Relaxed structures: P42/n Nb3Si(100) on Fddd TiGe2(111)

2 cells of Nb3Si(100) on 4 of TiGe2(111), with [001] along [1-10]; the film is strained by −4.1% and −4.6% in the plane and +4.8% along its normal. The learned potential PET-MAD placed the film on the substrate, for up to three pairs of terminations. DFT then relaxed up to 6 Å on each side of the interface, with the rest of the substrate held and the rest of the film rigid, and the same atoms of each slab alone.

The interface (48 Ge, 72 Nb, 24 Si and 24 Ti atoms), relaxed in r2SCAN+rVV10:
168
Lattice="4.9729 0 0 0.0858 19.5078 0 0 0 40.32" pbc="T T F"
Ge 1.297 2.634 6.583
Ge 2.562 7.51 6.583
Ge 3.826 12.387 6.583
Ge 0.118 17.264 6.583
Ge 2.732 0.472 7.224
Ge 3.997 5.349 7.224
Ge 0.288 10.226 7.224
Ge 1.553 15.103 7.224
Ti 3.845 2.826 7.648
Ti 0.136 7.703 7.648
Ti 1.401 12.58 7.648
Ti 2.666 17.457 7.648
Ti 1.393 4.829 8.535
Ti 2.658 9.706 8.535
Ti 3.923 14.583 8.535
Ti 0.214 19.46 8.535
Ge 1.385 2.207 9.031
Ge 2.65 7.083 9.031
Ge 3.914 11.96 9.031
Ge 0.206 16.837 9.031
Ge 3.841 4.207 9.836
Ge 0.133 9.084 9.836
Ge 1.398 13.961 9.836
Ge 2.663 18.838 9.836
Ge 3.865 1.59 10.185
Ge 0.157 6.467 10.185
Ge 1.422 11.344 10.185
Ge 2.687 16.221 10.185
Ge 1.351 3.561 11.199
Ge 2.616 8.438 11.199
Ge 3.881 13.315 11.199
Ge 0.172 18.192 11.199
Ti 1.341 0.946 11.482
Ti 2.606 5.823 11.482
Ti 3.871 10.7 11.482
Ti 0.162 15.577 11.482
Ti 3.833 2.861 12.439
Ti 0.134 7.775 12.484
Ti 1.354 12.668 12.456
Ti 2.609 17.515 12.487
Ge 3.746 0.284 12.782
Ge 1.327 10.087 12.807
Ge 0.092 5.198 12.862
Ge 2.567 14.972 12.867
Ge 1.283 2.205 13.735
Ge 2.62 7.089 13.713
Ge 3.766 11.989 13.747
Ge 5.02 16.9 13.775
Ge 2.583 4.484 13.984
Ge 0.079 14.279 14.053
Ge 3.822 9.373 14.212
Ge 1.447 19.027 14.23
Ge 3.852 1.522 15.029
Ti 1.317 8.694 15.143
Ge 0.078 6.45 15.219
Ge 1.443 11.299 15.245
Ge 2.47 16.287 15.313
Ti 0.039 3.849 15.427
Ti 2.497 13.653 15.405
Ti 3.895 18.504 15.56
Ti 2.642 5.864 16.163
Ti 4.904 15.705 16.263
Ti 1.239 0.851 16.371
Ge 2.464 3.202 16.36
Ge 4.886 12.951 16.368
Ti 3.715 10.638 16.567
Ge 1.279 17.869 17.132
Ge 3.144 8.18 17.176
Ge 1.05 9.624 17.45
Ge 3.774 1.351 17.834
Ge 1.019 4.861 17.813
Ge 1.522 14.478 17.791
Nb 3.81 13.733 18.549
Nb 3.562 4.11 18.579
Nb 1.36 11.956 18.593
Nb 1.215 2.3 18.663
Si 4.938 15.964 19.052
Si 4.751 6.253 19.28
Nb 2.307 6.751 19.338
Nb 2.487 16.453 19.359
Nb 2.509 19.156 19.407
Nb 2.625 9.451 19.615
Si 4.921 0.266 19.727
Si 0.061 10.079 19.726
Nb 3.73 12.114 20.533
Nb 1.216 13.926 20.482
Nb 3.659 2.397 20.563
Nb 1.111 4.199 20.55
Nb 0.193 17.628 20.98
Nb 0.126 7.956 21.065
Nb 3.77 15.033 21.452
Nb 3.672 5.305 21.57
Nb 1.276 1.199 21.743
Si 2.636 7.882 21.71
Si 2.694 17.672 21.652
Nb 1.308 11.008 21.775
Nb 3.822 0.254 22.574
Nb 3.835 10.013 22.629
Si 2.475 13.149 22.645
Si 2.407 3.368 22.661
Nb 1.404 15.766 22.836
Nb 1.325 6.005 22.894
Nb 4.913 3.361 23.318
Nb 4.972 13.138 23.31
Nb 1.437 8.862 23.847
Nb 1.493 18.601 23.82
Nb 3.891 7.136 23.911
Nb 3.949 16.873 23.874
Si 0.139 1.185 24.585
Si 0.182 10.938 24.585
Nb 2.589 1.79 24.761
Nb 2.632 11.544 24.761
Nb 2.606 4.574 24.978
Nb 2.649 14.328 24.978
Si 0.161 5.186 25.159
Si 0.204 14.94 25.159
Nb 3.921 9.001 25.815
Nb 3.964 18.755 25.815
Nb 1.444 7.261 25.901
Nb 1.487 17.015 25.901
Nb 4.902 3.008 26.423
Nb 4.945 12.762 26.423
Nb 1.317 0.391 26.867
Nb 1.359 10.145 26.867
Si 2.401 2.967 27.076
Nb 3.832 6.14 27.133
Si 2.444 12.721 27.076
Nb 3.875 15.893 27.133
Nb 1.237 5.106 27.953
Si 2.667 8.274 28.009
Nb 1.28 14.86 27.953
Si 2.709 18.028 28.009
Nb 3.708 1.098 28.217
Nb 3.751 10.852 28.217
Nb 0.163 8.216 28.664
Nb 0.206 17.97 28.664
Nb 3.656 4.017 29.161
Nb 3.699 13.771 29.161
Nb 1.159 2.235 29.272
Nb 1.202 11.988 29.272
Si 4.966 6.064 29.967
Si 5.009 15.818 29.967
Nb 2.51 6.689 30.167
Nb 2.553 16.442 30.167
Nb 2.451 9.427 30.328
Nb 2.493 19.181 30.328
Si 4.855 0.282 30.438
Si 4.898 10.036 30.438
Nb 3.662 2.414 31.139
Nb 3.705 12.168 31.139
Nb 1.228 4.083 31.161
Nb 1.271 13.837 31.161
Nb 0.103 7.907 31.784
Nb 0.146 17.661 31.784
Nb 3.785 5.228 32.194
Nb 3.828 14.982 32.194
Nb 1.216 1.23 32.346
Nb 1.259 10.983 32.346
Si 2.599 7.93 32.622
Si 2.641 17.684 32.622
Nb 3.741 0.606 33.032
Nb 3.784 10.36 33.032
Nb 1.373 5.679 33.324
Nb 1.416 15.433 33.324
Si 2.502 3.258 33.438
Si 2.544 13.012 33.438
Nb 0.017 3.236 33.865
Nb 0.059 12.99 33.865

The strained slab of P42/n Nb3Si(100) alone (72 Nb and 24 Si atoms), relaxed in r2SCAN+rVV10:
96
Lattice="4.9729 0 0 0.0858 19.5078 0 0 0 28.8" pbc="T T F"
Nb 1.11 2.277 6.842
Nb 3.648 3.943 6.767
Nb 1.153 12.03 6.842
Nb 3.691 13.697 6.767
Si 4.844 6.114 7.154
Si 4.887 15.868 7.154
Si 4.944 0.183 7.569
Nb 2.374 6.597 7.599
Si 4.987 9.937 7.569
Nb 2.417 16.351 7.599
Nb 2.505 9.376 7.734
Nb 2.548 19.13 7.734
Nb 1.107 4.125 8.533
Nb 1.15 13.879 8.533
Nb 3.653 2.245 8.602
Nb 3.696 11.999 8.602
Nb 0.096 7.868 9.049
Nb 0.139 17.622 9.049
Nb 3.67 5.218 9.575
Nb 3.712 14.972 9.575
Nb 1.211 1.122 9.791
Si 2.609 7.833 9.803
Nb 1.254 10.876 9.791
Si 2.652 17.587 9.803
Nb 3.755 0.175 10.707
Si 2.385 3.283 10.704
Nb 3.798 9.929 10.707
Si 2.428 13.037 10.704
Nb 1.302 5.929 10.909
Nb 1.345 15.683 10.909
Nb 4.892 3.3 11.373
Nb 4.935 13.053 11.373
Nb 1.393 8.778 11.921
Nb 1.436 18.532 11.921
Nb 3.874 7.047 11.964
Nb 3.917 16.801 11.964
Si 0.104 1.113 12.655
Si 0.147 10.867 12.655
Nb 2.554 1.718 12.831
Nb 2.597 11.472 12.831
Nb 2.572 4.502 13.048
Nb 2.615 14.256 13.048
Si 0.127 5.114 13.229
Si 0.17 14.868 13.229
Nb 3.887 8.93 13.885
Nb 3.93 18.683 13.885
Nb 1.41 7.189 13.971
Nb 1.453 16.943 13.971
Nb 4.868 2.936 14.493
Nb 4.91 12.69 14.493
Nb 1.282 0.319 14.937
Nb 1.325 10.073 14.937
Si 2.367 2.895 15.146
Si 2.41 12.649 15.146
Nb 3.798 6.068 15.203
Nb 3.841 15.822 15.203
Nb 1.202 5.034 16.023
Nb 1.245 14.788 16.023
Si 2.632 8.202 16.079
Si 2.675 17.956 16.079
Nb 3.674 1.026 16.287
Nb 3.717 10.78 16.287
Nb 0.129 8.144 16.734
Nb 0.172 17.898 16.734
Nb 3.621 3.945 17.231
Nb 3.664 13.699 17.231
Nb 1.125 2.163 17.342
Nb 1.168 11.916 17.342
Si 4.932 5.992 18.037
Si 4.975 15.746 18.037
Nb 2.475 6.617 18.237
Nb 2.518 16.371 18.237
Nb 2.416 9.355 18.399
Nb 2.459 19.109 18.399
Si 4.821 0.21 18.508
Si 4.864 9.964 18.508
Nb 3.627 2.342 19.209
Nb 1.194 4.011 19.231
Nb 3.67 12.096 19.209
Nb 1.237 13.765 19.231
Nb 0.069 7.835 19.854
Nb 0.112 17.589 19.854
Nb 3.751 5.156 20.264
Nb 3.794 14.91 20.264
Nb 1.182 1.158 20.416
Nb 1.224 10.912 20.416
Si 2.564 7.859 20.692
Si 2.607 17.612 20.692
Nb 3.707 0.534 21.103
Nb 3.75 10.288 21.103
Nb 1.339 5.607 21.394
Nb 1.382 15.361 21.394
Si 2.467 3.186 21.508
Si 2.51 12.94 21.508
Nb 4.955 3.164 21.935
Nb 4.998 12.918 21.935

The interface (48 Ge, 72 Nb, 24 Si and 24 Ti atoms), relaxed in r2SCAN+rVV10:
168
Lattice="4.9729 0 0 0.0858 19.5078 0 0 0 40.32" pbc="T T F"
Ge 1.297 2.634 6.755
Ge 2.562 7.51 6.755
Ge 3.826 12.387 6.755
Ge 0.118 17.264 6.755
Ge 2.732 0.472 7.396
Ge 3.997 5.349 7.396
Ge 0.288 10.226 7.396
Ge 1.553 15.103 7.396
Ti 3.845 2.826 7.819
Ti 0.136 7.703 7.819
Ti 1.401 12.58 7.819
Ti 2.666 17.457 7.819
Ti 1.393 4.829 8.707
Ti 2.658 9.706 8.707
Ti 3.923 14.583 8.707
Ti 0.214 19.46 8.707
Ge 1.385 2.207 9.203
Ge 2.65 7.083 9.203
Ge 3.914 11.96 9.203
Ge 0.206 16.837 9.203
Ge 3.841 4.207 10.008
Ge 0.133 9.084 10.008
Ge 1.398 13.961 10.008
Ge 2.663 18.838 10.008
Ge 3.865 1.59 10.357
Ge 0.157 6.467 10.357
Ge 1.422 11.344 10.357
Ge 2.687 16.221 10.357
Ge 1.351 3.561 11.37
Ge 2.616 8.438 11.37
Ge 3.881 13.315 11.37
Ge 0.172 18.192 11.37
Ti 1.341 0.946 11.654
Ti 2.606 5.823 11.654
Ti 3.871 10.7 11.654
Ti 0.162 15.577 11.654
Ti 3.817 2.896 12.604
Ti 0.138 7.743 12.633
Ti 1.365 12.642 12.615
Ti 2.566 17.523 12.669
Ge 3.727 0.288 12.916
Ge 0.091 5.164 13.034
Ge 1.334 10.069 12.984
Ge 2.56 14.963 13.033
Ge 1.318 2.211 13.935
Ge 2.584 7.064 13.943
Ge 3.803 12.005 13.871
Ge 5.008 16.896 13.93
Ge 3.846 9.324 14.21
Ge 0.076 14.285 14.167
Ge 2.659 4.384 14.427
Ge 1.355 19.119 14.39
Ge 3.846 1.679 15.015
Ge 1.347 11.363 15.266
Ge 0.267 6.45 15.437
Ge 2.396 16.239 15.432
Ti 2.517 13.615 15.517
Ti 3.784 18.586 15.513
Ti 0.206 3.859 15.622
Ti 1.365 8.813 15.58
Ti 3.816 10.792 16.323
Ti 4.782 15.678 16.392
Ti 1.002 0.923 16.644
Ti 2.729 5.656 16.619
Ge 4.947 13.123 16.552
Ge 3.732 8.169 16.714
Ge 0.745 17.967 17.263
Ge 3.463 1.239 17.448
Ge 1.973 3.19 17.685
Ge 0.313 5.257 17.98
Ge 0.681 10.331 18.169
Ge 2.836 12.393 18.217
Nb 2.081 15.881 18.203
Nb 1.361 7.529 18.274
Nb 3.223 18.37 18.396
Nb 3.094 9.567 18.903
Si 4.545 16.139 18.93
Nb 4.536 3.101 18.958
Si 3.792 6.987 19.018
Nb 0.528 13.57 19.023
Nb 2.512 4.811 19.765
Si 4.227 0.795 19.946
Nb 0.798 18.231 20.017
Si 4.291 11.474 20.136
Nb 3.089 14.298 20.185
Nb 1.737 1.545 20.322
Nb 0.341 8.719 20.4
Nb 1.779 11.317 20.751
Nb 0.168 5.725 20.975
Nb 3.186 17.215 21.058
Nb 0.588 15.521 21.206
Nb 2.739 7.553 21.312
Si 1.565 3.69 21.844
Nb 4.098 2.944 21.894
Si 1.726 13.458 22.122
Nb 4.224 12.915 22.223
Si 1.892 19.182 22.273
Nb 4.112 10.079 22.369
Nb 4.307 0.294 22.462
Si 1.589 9.467 22.595
Nb 2.837 5.571 23.165
Nb 0.333 7.324 23.222
Nb 2.989 15.495 23.164
Nb 0.504 17.178 23.245
Nb 1.822 1.873 23.666
Nb 1.888 11.615 23.851
Nb 0.454 4.524 24.24
Nb 0.496 14.278 24.24
Si 4.342 1.948 24.45
Si 4.385 11.702 24.45
Nb 2.954 8.53 24.506
Nb 2.997 18.284 24.506
Nb 0.576 9.564 25.326
Nb 0.619 19.318 25.326
Si 4.12 6.395 25.383
Si 4.162 16.149 25.383
Nb 3.035 3.817 25.59
Nb 3.078 13.571 25.59
Nb 1.648 6.43 26.037
Nb 1.691 16.184 26.037
Nb 3.117 0.93 26.555
Nb 0.624 2.679 26.643
Nb 3.16 10.684 26.555
Nb 0.667 12.433 26.643
Si 1.877 8.611 27.301
Si 1.92 18.365 27.301
Nb 4.323 8.002 27.481
Nb 4.365 17.756 27.481
Nb 4.308 5.217 27.699
Nb 4.351 14.971 27.699
Si 1.86 4.61 27.877
Si 1.903 14.363 27.877
Nb 0.618 0.793 28.537
Nb 0.661 10.547 28.537
Nb 3.113 2.53 28.607
Nb 3.156 12.284 28.607
Nb 1.688 6.79 29.132
Nb 1.731 16.544 29.132
Nb 3.055 9.41 29.599
Nb 3.098 19.164 29.599
Nb 0.553 3.667 29.838
Si 4.164 6.803 29.778
Nb 0.596 13.421 29.838
Si 4.207 16.557 29.778
Si 4.334 1.54 30.694
Nb 2.961 4.647 30.701
Si 4.377 11.294 30.694
Nb 3.004 14.401 30.701
Nb 0.479 8.735 30.922
Nb 0.522 18.489 30.922
Nb 1.834 1.603 31.427
Nb 1.877 11.357 31.427
Nb 0.426 5.79 31.864
Nb 2.904 7.573 31.935
Nb 0.469 15.544 31.864
Nb 2.947 17.327 31.935
Nb 4.106 3.09 32.74
Nb 4.149 12.844 32.74
Si 1.607 3.681 32.837
Si 1.65 13.435 32.837
Nb 4.29 0.393 32.962
Nb 4.332 10.147 32.962
Si 1.824 9.593 33.31
Si 1.867 19.347 33.31
Nb 2.883 5.707 33.594
Nb 2.926 15.461 33.594
Nb 0.433 7.502 33.665
Nb 0.476 17.256 33.665

The strained slab of P42/n Nb3Si(100) alone (72 Nb and 24 Si atoms), relaxed in r2SCAN+rVV10:
96
Lattice="4.9729 0 0 0.0858 19.5078 0 0 0 28.8" pbc="T T F"
Nb 1.693 6.684 6.828
Nb 1.735 16.437 6.827
Si 4.182 6.626 7.278
Nb 3.102 9.075 7.317
Si 4.224 16.38 7.279
Nb 3.147 18.829 7.319
Nb 0.473 4.015 7.615
Nb 0.515 13.768 7.614
Si 4.227 1.595 8.103
Si 4.271 11.346 8.103
Nb 2.93 4.548 8.313
Nb 2.972 14.303 8.313
Nb 0.487 8.592 8.51
Nb 0.531 18.345 8.51
Nb 1.732 1.523 8.887
Nb 1.777 11.277 8.887
Nb 2.914 7.469 9.524
Nb 2.957 17.223 9.525
Nb 0.366 5.8 9.564
Nb 0.409 15.553 9.564
Si 1.583 3.662 10.242
Si 1.625 13.415 10.242
Nb 4.107 3.062 10.402
Nb 4.15 12.816 10.402
Nb 4.148 0.326 10.542
Nb 4.19 10.079 10.543
Si 1.679 9.44 10.746
Si 1.722 19.194 10.746
Nb 2.847 5.623 11.447
Nb 2.89 15.377 11.447
Nb 0.361 7.39 11.556
Nb 0.404 17.144 11.556
Nb 1.817 1.851 12.041
Nb 1.86 11.604 12.041
Nb 0.435 4.491 12.512
Nb 0.478 14.244 12.512
Si 4.323 1.915 12.722
Si 4.366 11.668 12.722
Nb 2.935 8.496 12.778
Nb 2.978 18.25 12.778
Nb 0.557 9.53 13.599
Nb 0.6 19.284 13.599
Si 4.101 6.362 13.655
Si 4.144 16.115 13.655
Nb 3.016 3.784 13.863
Nb 3.059 13.537 13.863
Nb 1.629 6.397 14.309
Nb 1.672 16.151 14.309
Nb 3.099 0.896 14.827
Nb 3.141 10.65 14.827
Nb 0.605 2.645 14.915
Nb 0.648 12.399 14.915
Si 1.858 8.577 15.573
Si 1.901 18.331 15.573
Nb 4.304 7.968 15.754
Nb 4.346 17.722 15.754
Nb 4.289 5.183 15.971
Nb 4.332 14.937 15.971
Si 1.841 4.576 16.149
Si 1.884 14.329 16.149
Nb 0.599 0.759 16.81
Nb 0.642 10.513 16.81
Nb 3.094 2.496 16.879
Nb 3.137 12.25 16.879
Nb 1.669 6.756 17.404
Nb 1.712 16.51 17.404
Nb 3.036 9.376 17.871
Nb 3.079 19.13 17.871
Nb 0.534 3.633 18.11
Si 4.145 6.769 18.05
Nb 0.577 13.387 18.11
Si 4.188 16.523 18.05
Si 4.315 1.506 18.966
Nb 2.942 4.613 18.974
Si 4.358 11.26 18.966
Nb 2.985 14.367 18.974
Nb 0.46 8.702 19.194
Nb 0.503 18.455 19.194
Nb 1.815 1.569 19.7
Nb 1.858 11.323 19.7
Nb 0.407 5.756 20.136
Nb 0.45 15.51 20.136
Nb 2.885 7.539 20.208
Nb 2.928 17.293 20.208
Nb 4.087 3.056 21.012
Nb 4.13 12.81 21.012
Si 1.588 3.647 21.11
Si 1.631 13.401 21.11
Nb 4.271 0.359 21.235
Nb 4.314 10.113 21.235
Si 1.805 9.559 21.583
Si 1.848 19.313 21.583
Nb 2.864 5.673 21.866
Nb 0.414 7.468 21.937
Nb 2.907 15.427 21.866
Nb 0.457 17.222 21.937

The interface (48 Ge, 72 Nb, 24 Si and 24 Ti atoms), relaxed in r2SCAN+rVV10:
168
Lattice="4.9729 0 0 0.0858 19.5078 0 0 0 40.32" pbc="T T F"
Ge 1.297 2.634 6.643
Ge 2.562 7.51 6.643
Ge 3.826 12.387 6.643
Ge 0.118 17.264 6.643
Ge 2.732 0.472 7.285
Ge 3.997 5.349 7.285
Ge 0.288 10.226 7.285
Ge 1.553 15.103 7.285
Ti 3.845 2.826 7.708
Ti 0.136 7.703 7.708
Ti 1.401 12.58 7.708
Ti 2.666 17.457 7.708
Ti 1.393 4.829 8.596
Ti 2.658 9.706 8.596
Ti 3.923 14.583 8.596
Ti 0.214 19.46 8.596
Ge 1.385 2.207 9.092
Ge 2.65 7.083 9.092
Ge 3.914 11.96 9.092
Ge 0.206 16.837 9.092
Ge 3.841 4.207 9.896
Ge 0.133 9.084 9.896
Ge 1.398 13.961 9.896
Ge 2.663 18.838 9.896
Ge 3.865 1.59 10.246
Ge 0.157 6.467 10.246
Ge 1.422 11.344 10.246
Ge 2.687 16.221 10.246
Ge 1.351 3.561 11.259
Ge 2.616 8.438 11.259
Ge 3.881 13.315 11.259
Ge 0.172 18.192 11.259
Ti 1.341 0.946 11.542
Ti 2.606 5.823 11.542
Ti 3.871 10.7 11.542
Ti 0.162 15.577 11.542
Ti 3.814 2.902 12.529
Ti 0.09 7.772 12.516
Ti 2.628 17.53 12.469
Ti 1.371 12.631 12.567
Ge 3.754 0.326 12.857
Ge 0.062 5.196 12.893
Ge 1.338 10.033 12.876
Ge 2.572 14.921 12.856
Ge 1.302 2.26 13.769
Ge 3.817 11.961 13.836
Ge 5.026 16.838 13.835
Ge 2.536 7.109 13.852
Ge 1.347 19.128 14.049
Ge 2.573 4.486 14.213
Ge 3.871 9.292 14.255
Ge 0.087 14.146 14.328
Ge 2.515 16.372 14.95
Ge 3.727 1.625 15.132
Ge 1.323 11.336 15.147
Ge 0.095 6.539 15.231
Ti 0.074 3.856 15.395
Ti 2.534 13.649 15.376
Ti 3.743 18.603 15.465
Ti 1.405 8.798 15.646
Ti 1.282 1.04 16.18
Ti 3.856 10.823 16.292
Ti 2.511 5.802 16.418
Ti 0.196 15.483 16.49
Ge 1.011 18.016 16.604
Ge 2.446 3.264 17.011
Ge 3.822 8.065 17.061
Ge 2.727 15.43 17.27
Ge 0.957 12.215 17.507
Ge 4.826 5.242 17.55
Ge 4.861 2.48 17.728
Si 2.726 19.201 18.008
Si 2.347 9.884 18.058
Nb 1.3 7.452 18.396
Ge 3.898 13.661 18.571
Nb 0.088 0.062 18.792
Nb 4.88 9.952 18.838
Nb 1.374 16.94 18.909
Nb 1.583 4.533 19.319
Nb 1.402 14.208 19.371
Nb 3.744 6.54 19.506
Nb 3.893 16.317 19.489
Nb 2.497 1.861 19.641
Nb 2.452 11.666 19.999
Si 0.032 2.562 20.099
Si 4.984 12.195 20.252
Nb 2.578 8.941 20.588
Nb 2.647 18.765 20.645
Si 0.14 8.27 20.754
Si 0.191 18.084 20.899
Nb 3.827 4.431 21.402
Nb 1.376 6.166 21.405
Nb 3.882 14.229 21.411
Nb 1.395 15.93 21.566
Nb 4.825 0.86 21.924
Nb 4.862 10.448 21.997
Nb 1.319 3.339 22.35
Nb 1.332 13.071 22.425
Si 2.338 0.9 22.599
Si 2.36 10.582 22.604
Nb 3.775 7.338 22.715
Nb 3.795 17.105 22.762
Nb 1.216 8.394 23.524
Nb 1.232 18.234 23.542
Si 2.594 5.218 23.574
Si 2.661 14.927 23.603
Nb 3.709 12.378 23.837
Nb 3.667 2.68 23.853
Nb 0.103 5.276 24.254
Nb 0.146 15.03 24.254
Nb 3.607 9.534 24.77
Nb 3.65 19.288 24.77
Nb 1.094 1.527 24.853
Nb 1.137 11.281 24.853
Si 4.869 7.457 25.518
Si 4.912 17.211 25.518
Nb 2.419 6.852 25.694
Nb 2.462 16.606 25.694
Nb 2.402 4.068 25.912
Nb 2.445 13.822 25.912
Si 4.846 3.456 26.092
Si 4.889 13.21 26.092
Nb 1.129 9.395 26.748
Nb 1.172 19.148 26.748
Nb 3.564 1.381 26.834
Nb 3.607 11.135 26.834
Nb 0.106 5.634 27.356
Nb 0.149 15.388 27.356
Nb 3.691 8.251 27.8
Nb 3.734 18.005 27.8
Si 2.607 5.675 28.01
Si 2.65 15.429 28.01
Nb 1.176 2.502 28.066
Nb 1.218 12.256 28.066
Nb 3.769 3.543 28.851
Nb 3.812 13.297 28.851
Si 2.344 0.345 28.955
Si 2.387 10.099 28.955
Nb 1.299 7.556 29.178
Nb 1.342 17.31 29.178
Nb 4.851 0.377 29.633
Nb 4.894 10.131 29.633
Nb 1.349 4.675 30.092
Nb 1.392 14.429 30.092
Nb 3.867 6.408 30.186
Nb 3.91 16.162 30.186
Si 0.086 2.587 30.827
Si 0.129 12.34 30.827
Nb 2.522 1.992 30.969
Nb 2.565 11.746 30.969
Nb 2.529 8.998 31.39
Nb 2.572 18.752 31.39
Si 0.046 8.361 31.498
Si 0.089 18.115 31.498
Nb 3.789 4.39 32.07
Nb 1.424 6.286 32.099
Nb 3.832 14.144 32.07
Nb 1.467 16.04 32.099
Nb 4.901 0.875 32.724
Nb 4.944 10.629 32.724
Nb 1.318 3.532 32.967
Nb 1.361 13.286 32.967
Nb 3.87 6.938 33.3
Nb 3.913 16.692 33.3
Si 2.405 1.062 33.478
Si 2.448 10.816 33.478
Nb 1.386 8.399 33.783
Nb 1.429 18.153 33.783

The strained slab of P42/n Nb3Si(100) alone (72 Nb and 24 Si atoms), relaxed in r2SCAN+rVV10:
96
Lattice="4.9729 0 0 0.0858 19.5078 0 0 0 28.8" pbc="T T F"
Si 2.403 0.05 6.542
Si 2.445 9.804 6.542
Nb 1.393 7.372 7.087
Nb 1.436 17.125 7.088
Nb 4.907 0.158 7.31
Nb 4.949 9.912 7.31
Nb 1.507 4.556 7.939
Nb 1.55 14.309 7.94
Nb 3.8 6.46 8.001
Nb 3.844 16.215 8.001
Si 4.876 2.528 8.344
Si 4.918 12.282 8.344
Nb 2.363 1.87 8.489
Nb 2.406 11.624 8.489
Nb 2.588 8.921 9.062
Nb 2.632 18.674 9.063
Si 0.124 8.266 9.225
Si 0.168 18.02 9.226
Nb 3.836 4.428 9.778
Nb 3.879 14.182 9.779
Nb 1.363 6.171 9.914
Nb 1.406 15.924 9.914
Nb 4.827 0.778 10.348
Nb 4.87 10.531 10.348
Nb 1.248 3.308 10.794
Nb 1.291 13.061 10.794
Si 2.315 0.833 11.027
Si 2.358 10.587 11.027
Nb 3.766 7.333 11.17
Nb 3.809 17.087 11.17
Nb 1.192 8.414 11.942
Nb 1.235 18.168 11.942
Si 2.598 5.161 11.994
Si 2.641 14.915 11.994
Nb 3.643 2.626 12.231
Nb 3.686 12.379 12.231
Nb 0.091 5.244 12.664
Nb 0.134 14.998 12.664
Nb 3.595 9.502 13.18
Nb 3.638 19.256 13.18
Nb 1.082 1.495 13.264
Nb 1.125 11.249 13.264
Si 4.857 7.426 13.929
Si 4.9 17.179 13.929
Nb 2.407 6.82 14.105
Nb 2.45 16.574 14.105
Nb 2.39 4.036 14.322
Nb 2.433 13.79 14.322
Si 4.834 3.424 14.503
Si 4.877 13.178 14.503
Nb 3.552 1.349 15.245
Nb 1.117 9.363 15.159
Nb 3.595 11.103 15.245
Nb 1.16 19.117 15.159
Nb 0.094 5.602 15.767
Nb 0.137 15.356 15.767
Nb 3.679 8.219 16.211
Nb 3.722 17.973 16.211
Si 2.595 5.643 16.42
Si 2.638 15.397 16.42
Nb 1.164 2.471 16.477
Nb 1.206 12.225 16.477
Nb 3.757 3.511 17.261
Nb 3.8 13.265 17.261
Si 2.332 0.313 17.366
Si 2.375 10.067 17.366
Nb 1.287 7.524 17.589
Nb 1.33 17.278 17.589
Nb 4.839 0.345 18.043
Nb 4.882 10.099 18.043
Nb 1.337 4.644 18.503
Nb 1.38 14.397 18.503
Nb 3.855 6.376 18.597
Nb 3.898 16.13 18.597
Si 0.074 2.555 19.238
Si 0.117 12.308 19.238
Nb 2.51 1.96 19.38
Nb 2.553 11.714 19.38
Nb 2.517 8.966 19.801
Nb 2.56 18.72 19.801
Si 5.007 8.329 19.908
Si 5.05 18.083 19.908
Nb 3.777 4.358 20.481
Nb 1.412 6.254 20.509
Nb 3.82 14.112 20.481
Nb 1.455 16.008 20.509
Nb 4.889 0.843 21.134
Nb 4.932 10.597 21.134
Nb 1.306 3.5 21.378
Nb 1.349 13.254 21.378
Nb 3.858 6.906 21.71
Nb 3.901 16.66 21.71
Si 2.393 1.03 21.889
Si 2.436 10.784 21.889
Nb 1.374 8.367 22.193
Nb 1.417 18.121 22.193
